Relaxed structures: Pm-3m SrMg(100) on Pnma YF3(010)

3 cells of SrMg(100) on 2 of YF3(010), with [010] along [001]; the film is strained by +3.8% and +1.6% in the plane and −3.0% along its normal. The learned potential PET-MAD placed the film on the substrate, for up to three pairs of terminations. DFT then relaxed up to 6 Å on each side of the interface, with the rest of the substrate held and the rest of the film rigid, and the same atoms of each slab alone.

The interface (72 F, 9 Mg, 9 Sr and 24 Y atoms), relaxed in r2SCAN+rVV10:
114
Lattice="4.3396 0 0 0 12.7395 0 0 0 46.08" pbc="T T F"
F 3.741 1.006 6.986
F 2.769 4.191 6.986
F 3.741 7.376 6.986
F 2.769 10.561 6.986
F 1.725 0.131 8.21
F 0.448 3.318 8.211
F 1.725 6.501 8.21
F 0.448 9.688 8.211
Y 2.512 2.375 8.255
Y 3.999 5.559 8.254
Y 2.512 8.745 8.255
Y 3.999 11.929 8.254
F 3.79 1.052 9.571
F 2.72 4.237 9.572
F 3.79 7.422 9.571
F 2.72 10.607 9.572
F 1.651 2.14 10.405
F 0.52 5.327 10.405
F 1.651 8.51 10.405
F 0.52 11.697 10.405
Y 0.273 0.836 11.697
F 3.97 3.051 11.706
Y 1.893 4.021 11.697
F 2.541 6.234 11.707
Y 0.273 7.206 11.697
F 3.97 9.421 11.706
Y 1.893 10.391 11.697
F 2.541 12.603 11.707
F 1.659 2.127 12.986
F 0.511 5.311 12.986
F 1.659 8.496 12.986
F 0.511 11.681 12.986
F 3.829 1.058 13.848
F 2.68 4.243 13.848
F 3.829 7.428 13.848
F 2.68 10.613 13.848
F 1.801 0.134 15.126
Y 2.441 2.351 15.126
F 0.369 3.319 15.126
Y 4.068 5.535 15.126
F 1.801 6.504 15.126
Y 2.441 8.72 15.126
F 0.369 9.689 15.126
Y 4.068 11.905 15.126
F 3.829 1.058 16.403
F 2.68 4.243 16.403
F 3.829 7.428 16.403
F 2.68 10.613 16.403
F 1.659 2.127 17.266
F 0.511 5.311 17.266
F 1.659 8.496 17.266
F 0.511 11.681 17.266
Y 0.272 0.834 18.543
F 3.97 3.051 18.543
Y 1.898 4.019 18.543
F 2.539 6.236 18.543
Y 0.272 7.204 18.543
F 3.97 9.42 18.543
Y 1.898 10.389 18.543
F 2.539 12.605 18.543
F 1.659 2.127 19.821
F 0.511 5.311 19.821
F 1.659 8.496 19.821
F 0.511 11.681 19.821
F 3.829 1.058 20.683
F 2.68 4.243 20.683
F 3.829 7.428 20.683
F 2.68 10.613 20.683
Y 2.449 2.362 21.941
Y 4.06 11.896 21.949
F 1.798 0.137 21.96
F 0.377 3.335 21.961
Y 4.071 5.546 21.979
F 1.799 6.51 21.973
Y 2.442 8.717 21.982
F 0.372 9.684 21.964
F 3.845 1.066 23.192
F 2.689 4.248 23.245
F 2.683 10.601 23.245
F 3.821 7.423 23.271
F 1.673 2.129 24.076
F 0.538 5.321 24.139
F 0.519 11.671 24.088
F 1.638 8.506 24.152
Y 0.285 0.835 25.294
F 2.608 12.606 25.308
F 3.944 3.056 25.353
Y 1.886 3.974 25.391
F 2.596 6.238 25.431
F 3.915 9.46 25.431
Y 1.864 10.412 25.406
Y 0.312 7.186 25.453
F 1.537 2.053 26.67
F 0.642 5.282 26.724
F 1.539 8.618 26.747
F 0.681 11.902 26.72
Sr 1.285 0.574 28.888
Sr 0.917 4.918 29.147
Sr 1.18 9.021 29.152
Mg 3.281 2.659 31.038
Mg 3.323 11.253 31.038
Mg 3.267 6.973 31.185
Sr 1.119 0.591 33.083
Sr 1.124 4.805 33.129
Sr 1.119 9.121 33.138
Mg 3.291 2.716 35.131
Mg 3.291 6.963 35.131
Mg 3.291 11.209 35.131
Sr 1.12 0.595 37.17
Sr 1.12 4.841 37.17
Sr 1.12 9.088 37.17
Mg 3.289 2.716 39.06
Mg 3.289 6.962 39.06
Mg 3.289 11.209 39.06

The strained slab of Pm-3m SrMg(100) alone (9 Mg and 9 Sr atoms), relaxed in r2SCAN+rVV10:
18
Lattice="4.3396 0 0 0 12.7395 0 0 0 23.04" pbc="T T F"
Sr 1.12 0.598 6.537
Sr 1.121 4.846 6.542
Sr 1.114 9.095 6.542
Mg 3.289 2.713 8.575
Mg 3.291 6.964 8.577
Mg 3.288 11.213 8.574
Sr 1.119 0.594 10.566
Sr 1.12 4.84 10.564
Sr 1.125 9.088 10.567
Mg 3.291 2.716 12.574
Mg 3.291 6.962 12.574
Mg 3.291 11.209 12.574
Sr 1.121 0.595 14.613
Sr 1.121 4.841 14.613
Sr 1.121 9.088 14.613
Mg 3.29 2.715 16.503
Mg 3.29 6.962 16.503
Mg 3.29 11.208 16.503

The interface (72 F, 9 Mg, 9 Sr and 24 Y atoms), relaxed in r2SCAN+rVV10:
114
Lattice="4.3396 0 0 0 12.7395 0 0 0 46.08" pbc="T T F"
F 3.741 1.006 7.026
F 2.769 4.191 7.026
F 3.741 7.376 7.026
F 2.769 10.561 7.026
F 1.725 0.131 8.251
Y 2.512 2.375 8.295
F 0.448 3.318 8.251
Y 3.999 5.559 8.294
F 1.725 6.501 8.251
Y 2.512 8.745 8.295
F 0.448 9.688 8.251
Y 3.999 11.929 8.294
F 3.79 1.052 9.611
F 2.72 4.237 9.612
F 3.79 7.422 9.611
F 2.72 10.607 9.612
F 1.651 2.14 10.446
F 0.52 5.327 10.446
F 1.651 8.51 10.446
F 0.52 11.697 10.446
Y 0.273 0.836 11.738
F 3.97 3.051 11.746
Y 1.893 4.021 11.738
F 2.541 6.234 11.747
Y 0.273 7.206 11.738
F 3.97 9.421 11.746
Y 1.893 10.391 11.738
F 2.541 12.603 11.747
F 1.659 2.127 13.026
F 0.511 5.311 13.026
F 1.659 8.496 13.026
F 0.511 11.681 13.026
F 3.829 1.058 13.888
F 2.68 4.243 13.888
F 3.829 7.428 13.888
F 2.68 10.613 13.888
F 1.801 0.134 15.166
Y 2.441 2.351 15.166
F 0.369 3.319 15.166
Y 4.068 5.535 15.166
F 1.801 6.504 15.166
Y 2.441 8.72 15.166
F 0.369 9.689 15.166
Y 4.068 11.905 15.166
F 3.829 1.058 16.444
F 2.68 4.243 16.444
F 3.829 7.428 16.444
F 2.68 10.613 16.444
F 1.659 2.127 17.306
F 0.511 5.311 17.306
F 1.659 8.496 17.306
F 0.511 11.681 17.306
Y 0.272 0.834 18.583
F 3.97 3.051 18.583
Y 1.898 4.019 18.583
F 2.539 6.236 18.583
Y 0.272 7.204 18.583
F 3.97 9.42 18.583
Y 1.898 10.389 18.583
F 2.539 12.605 18.583
F 1.659 2.127 19.861
F 0.511 5.311 19.861
F 1.659 8.496 19.861
F 0.511 11.681 19.861
F 3.829 1.058 20.723
F 2.68 4.243 20.723
F 3.829 7.428 20.723
F 2.68 10.613 20.723
F 1.799 0.132 22.009
Y 2.445 2.344 22.007
F 0.37 3.316 21.998
Y 4.054 5.54 21.979
F 1.797 6.515 21.993
Y 2.443 8.729 22.004
F 0.377 9.701 22.005
Y 4.071 11.909 22.02
F 3.819 1.045 23.301
F 2.677 4.235 23.267
F 3.828 7.433 23.271
F 2.699 10.609 23.304
F 0.518 5.313 24.082
F 1.652 8.501 24.148
F 1.631 2.128 24.155
F 0.545 11.691 24.183
F 3.909 3.056 25.429
Y 1.853 4.044 25.384
F 2.576 6.225 25.384
Y 0.279 7.164 25.4
Y 0.298 0.833 25.475
F 3.962 9.418 25.471
Y 1.9 10.363 25.464
F 2.603 12.623 25.468
F 0.553 5.346 26.63
F 1.605 2.271 26.725
F 1.64 8.408 26.686
F 0.643 11.721 26.746
Mg 1.433 2.333 28.749
Mg 1.558 8.397 28.711
Mg 1.228 11.766 28.784
Sr 3.683 5.396 30.435
Sr 3.56 1.028 31.036
Sr 3.605 9.723 31.011
Mg 1.444 3.4 32.766
Mg 1.458 7.374 32.773
Mg 1.421 11.741 33.079
Sr 3.609 1.134 34.912
Sr 3.609 5.38 34.912
Sr 3.609 9.627 34.912
Mg 1.442 3.261 36.9
Mg 1.442 7.508 36.9
Mg 1.442 11.754 36.9
Sr 3.609 1.142 38.935
Sr 3.609 5.389 38.935
Sr 3.609 9.635 38.935

The strained slab of Pm-3m SrMg(100) alone (9 Mg and 9 Sr atoms), relaxed in r2SCAN+rVV10:
18
Lattice="4.3396 0 0 0 12.7395 0 0 0 23.04" pbc="T T F"
Mg 1.428 3.25 6.542
Mg 1.428 7.497 6.542
Mg 1.428 11.743 6.542
Sr 3.598 1.129 8.432
Sr 3.598 5.376 8.432
Sr 3.598 9.622 8.432
Mg 1.429 3.25 10.477
Mg 1.429 7.497 10.477
Mg 1.429 11.743 10.477
Sr 3.6 1.125 12.475
Sr 3.6 5.372 12.475
Sr 3.6 9.618 12.475
Mg 1.432 3.253 14.463
Mg 1.432 7.499 14.463
Mg 1.432 11.746 14.463
Sr 3.599 1.134 16.498
Sr 3.599 5.38 16.498
Sr 3.599 9.627 16.498
